Relaxed crystal structures

Gd3GaO6 (R-3), relaxed in r2SCAN:
{"group": "R-3", "cell": {"a": 9.495, "c": 10.776}, "sites": [["Gd", "18f", 0.042, 0.2678, 0.2017], ["Ga", "3a", 0, 0, 0], ["Ga", "3b", 0, 0, 0.5], ["O", "18f", 0.0277, 0.1828, 0.8885], ["O", "18f", 0.0292, 0.1993, 0.4031]]}
